Relaxed structures: Fd-3m Mg2GeO4(110) on Fd-3m ZnAl2O4(110)

1 cell of Mg2GeO4(110) on 1 of ZnAl2O4(110), with [1-10] along [1-10]; the film is strained by −1.9% and −1.9% in the plane and +1.5% along its normal. The learned potential PET-MAD placed the film on the substrate, for up to three pairs of terminations. DFT then relaxed up to 6 Å on each side of the interface, with the rest of the substrate held and the rest of the film rigid, and the same atoms of each slab alone.

The interface (28 Al, 14 Ge, 28 Mg, 112 O and 14 Zn atoms), relaxed in r2SCAN+rVV10:
196
Lattice="5.7 0 0 0 8.0611 0 0 0 56" pbc="T T F"
O 2.866 4.608 7.543
O 2.851 1.198 8.027
Al 2.853 3.015 8.074
Zn 2.852 5.989 8.852
O 1.526 2.832 9.3
O 4.173 2.827 9.308
O 1.37 7.19 9.297
O 4.332 7.191 9.3
Al 1.566 0.882 9.368
Al 4.135 0.881 9.373
Zn 5.697 3.913 9.433
O 0.002 0.923 10.359
Al 0.001 7.003 10.501
O 2.848 1.16 10.649
Al 2.848 3.041 10.768
O 2.85 4.896 10.805
O 0 5.151 10.807
Zn 0 1.968 12.072
O 1.558 3.135 12.113
O 4.139 3.135 12.113
Al 1.438 5.068 12.08
Al 4.261 5.068 12.08
O 1.243 6.94 12.085
O 4.456 6.94 12.085
Zn 2.85 7.971 12.151
O 2.85 4.924 13.35
O 0 5.153 13.35
Al 2.85 3.023 13.512
Al 0 7.053 13.512
O 0 0.893 13.674
O 2.85 1.122 13.674
Al 1.425 1.008 14.937
Al 4.275 1.008 14.937
O 1.587 2.908 14.937
O 4.113 2.908 14.937
Zn 0 4.03 14.937
Zn 2.85 6.046 14.937
O 1.263 7.168 14.937
O 4.437 7.168 14.937
O 0 0.893 16.2
O 2.85 1.122 16.2
Al 2.85 3.023 16.362
Al 0 7.053 16.362
O 2.85 4.924 16.524
O 0 5.153 16.524
Zn 2.85 0 17.787
Zn 0 2.015 17.787
O 1.587 3.137 17.787
O 4.113 3.137 17.787
Al 1.425 5.038 17.787
Al 4.275 5.038 17.787
O 1.263 6.939 17.787
O 4.437 6.939 17.787
O 2.85 4.924 19.05
O 0 5.153 19.05
Al 2.85 3.023 19.212
Al 0 7.053 19.212
O 0 0.893 19.374
O 2.85 1.122 19.374
Al 1.425 1.008 20.637
Al 4.275 1.008 20.637
O 1.587 2.908 20.637
O 4.113 2.908 20.637
Zn 0 4.03 20.637
Zn 2.85 6.046 20.637
O 1.263 7.168 20.637
O 4.437 7.168 20.637
O 0 0.893 21.9
O 2.85 1.122 21.9
Al 2.85 3.023 22.062
Al 0 7.053 22.062
O 2.85 4.924 22.224
O 0 5.153 22.224
Zn 2.85 0.015 23.511
Zn 0 2.011 23.482
O 1.584 3.133 23.49
O 4.116 3.133 23.49
Al 1.426 5.045 23.481
Al 4.274 5.045 23.481
O 1.264 6.951 23.475
O 4.436 6.951 23.475
O 2.85 4.908 24.743
O 0 5.163 24.741
Al 2.85 3.01 24.915
Al 0 7.083 24.916
O 0 0.949 25.111
O 2.85 1.132 25.113
Zn 0 3.97 26.233
Zn 2.85 6.087 26.258
O 1.305 7.203 26.258
O 4.396 7.203 26.258
Al 1.414 0.999 26.366
Al 4.286 0.999 26.366
O 1.604 2.909 26.362
O 4.096 2.909 26.362
O 0 0.915 27.738
O 2.85 1.168 27.757
Al 2.85 3.14 27.765
Mg 0 6.845 27.758
O 0 4.923 27.904
O 2.851 4.969 27.905
O 1.501 2.973 29.219
O 4.2 2.973 29.22
Mg 1.424 0.943 29.253
Mg 4.277 0.943 29.253
Ge 0 3.949 29.31
Ge 2.851 5.983 29.342
O 1.416 6.998 29.282
O 4.285 6.998 29.282
O 0 0.99 30.741
Mg 0.001 6.995 30.739
O 2.85 0.925 30.757
Mg 2.85 2.941 30.762
O 0.001 4.932 30.784
O 2.85 4.974 30.797
Ge 0 1.935 32.241
O 1.447 2.945 32.233
O 4.253 2.945 32.233
Mg 1.425 4.971 32.243
Mg 4.276 4.971 32.244
O 1.401 6.999 32.231
O 4.301 6.998 32.231
Ge 2.851 8.008 32.234
O 2.852 0.911 33.728
O 0 0.968 33.728
Mg 2.85 2.955 33.714
O 0.001 4.942 33.7
O 2.85 4.999 33.7
Mg 0.001 6.985 33.715
Mg 1.426 0.939 35.189
Mg 4.275 0.94 35.189
O 1.455 2.974 35.189
O 4.245 2.976 35.188
Ge 0.001 3.975 35.189
Ge 2.85 5.965 35.189
O 1.395 6.965 35.19
O 4.305 6.965 35.189
O 0 0.969 36.65
O 2.851 0.911 36.65
Mg 2.851 2.955 36.665
O 0.001 4.941 36.678
O 2.85 4.998 36.678
Mg 0 6.986 36.664
Ge 0 1.934 38.139
O 1.455 2.935 38.139
O 4.245 2.934 38.14
Mg 1.425 4.971 38.139
Mg 4.276 4.97 38.139
O 1.395 7.007 38.138
O 4.305 7.005 38.139
Ge 2.851 8.006 38.139
O 2.852 0.911 39.628
O 0 0.968 39.628
Mg 2.85 2.955 39.614
O 0.001 4.942 39.6
O 2.85 4.999 39.599
Mg 0.001 6.985 39.615
Mg 1.426 0.939 41.089
Mg 4.275 0.94 41.089
O 1.455 2.974 41.089
O 4.245 2.976 41.088
Ge 0.001 3.975 41.089
Ge 2.85 5.965 41.089
O 1.395 6.965 41.09
O 4.305 6.965 41.089
O 0 0.969 42.549
O 2.851 0.911 42.55
Mg 2.851 2.955 42.565
O 0.001 4.941 42.578
O 2.85 4.998 42.578
Mg 0 6.986 42.564
Ge 5.699 1.943 44.041
O 1.461 2.925 44.032
O 4.24 2.926 44.032
Mg 1.39 4.934 44.021
Mg 4.311 4.934 44.021
O 1.427 6.989 44.067
O 4.271 6.988 44.068
Ge 2.849 8.044 44.051
O 2.85 4.939 45.408
O 5.698 0.929 45.48
O 0.001 5.005 45.517
Mg 5.699 7.004 45.518
O 2.851 0.87 45.606
Mg 2.851 2.93 45.606
Ge 2.852 6.119 46.623
Mg 1.311 1.061 47.046
O 1.438 2.988 46.959
O 4.261 2.99 46.962
Mg 4.391 1.064 47.053
Ge 0.001 3.973 47.07
O 1.458 6.982 47.054
O 4.245 6.982 47.058
O 0.004 0.629 48.386
O 0.004 4.949 48.478
Mg 0.004 6.812 48.458

The strained slab of Fd-3m Mg2GeO4(110) alone (14 Ge, 28 Mg and 56 O atoms), relaxed in r2SCAN+rVV10:
98
Lattice="5.7 0 0 0 8.0611 0 0 0 34.56" pbc="T T F"
O 0.001 4.952 6.937
Mg 0.002 6.821 6.915
O 0.002 0.641 7.026
Ge 0.001 3.979 8.346
Mg 1.308 1.071 8.36
Mg 4.396 1.071 8.36
O 1.453 6.988 8.359
O 4.251 6.989 8.359
O 1.435 2.99 8.457
O 4.268 2.99 8.456
Ge 2.852 6.158 8.825
O 2.852 0.874 9.811
Mg 2.852 2.939 9.805
O 0.002 0.934 9.935
O 0.001 5.005 9.902
Mg 0.002 7.005 9.884
O 2.852 4.948 10.011
O 1.427 6.994 11.345
O 4.277 6.993 11.345
Ge 0.001 1.945 11.376
O 1.461 2.929 11.383
O 4.241 2.93 11.383
Mg 1.392 4.938 11.395
Mg 4.311 4.938 11.396
Ge 2.852 8.046 11.366
O 0.002 4.944 12.841
O 2.851 5.002 12.84
O 2.853 0.914 12.869
O 0.001 0.971 12.868
Mg 2.851 2.958 12.854
Mg 0.002 6.988 12.855
Mg 1.427 0.942 14.329
Mg 4.276 0.943 14.329
O 1.456 2.977 14.329
O 4.247 2.979 14.328
Ge 0.002 3.978 14.33
Ge 2.851 5.968 14.329
O 1.396 6.968 14.33
O 4.306 6.968 14.329
O 2.852 0.914 15.791
O 0.001 0.971 15.79
Mg 2.852 2.957 15.805
O 0.002 4.944 15.819
O 2.851 5.001 15.818
Mg 0.001 6.988 15.804
Ge 0.001 1.937 17.279
O 1.456 2.937 17.279
O 4.246 2.937 17.28
Mg 1.426 4.973 17.28
Mg 4.277 4.972 17.279
O 1.396 7.009 17.278
O 4.306 7.007 17.279
Ge 2.852 8.009 17.28
O 0.002 4.944 18.741
O 2.851 5.002 18.74
O 2.853 0.914 18.768
O 0.001 0.971 18.768
Mg 2.851 2.958 18.754
Mg 0.002 6.988 18.755
Mg 1.427 0.942 20.229
Mg 4.276 0.943 20.229
O 1.456 2.977 20.229
O 4.247 2.979 20.228
Ge 0.002 3.978 20.23
Ge 2.851 5.968 20.229
O 1.396 6.968 20.23
O 4.306 6.968 20.229
O 2.852 0.914 21.691
O 0.001 0.971 21.69
Mg 2.852 2.957 21.705
O 0.002 4.944 21.718
O 2.851 5.001 21.718
Mg 0.001 6.988 21.704
Ge 0 1.945 23.182
O 1.462 2.928 23.172
O 4.241 2.929 23.172
Mg 1.391 4.936 23.162
Mg 4.312 4.937 23.161
O 1.429 6.992 23.208
O 4.272 6.991 23.209
Ge 2.85 8.047 23.191
O 2.851 4.942 24.549
O 5.699 0.932 24.62
O 2.852 0.872 24.746
Mg 2.852 2.933 24.747
O 0.002 5.007 24.657
Mg 0 7.007 24.658
Ge 2.853 6.122 25.763
O 1.438 2.99 26.099
O 4.263 2.993 26.102
Mg 1.312 1.064 26.186
Mg 4.392 1.067 26.193
Ge 0.002 3.976 26.21
O 1.459 6.985 26.194
O 4.246 6.984 26.198
O 0.005 0.632 27.526
O 0.005 4.952 27.618
Mg 0.005 6.814 27.598
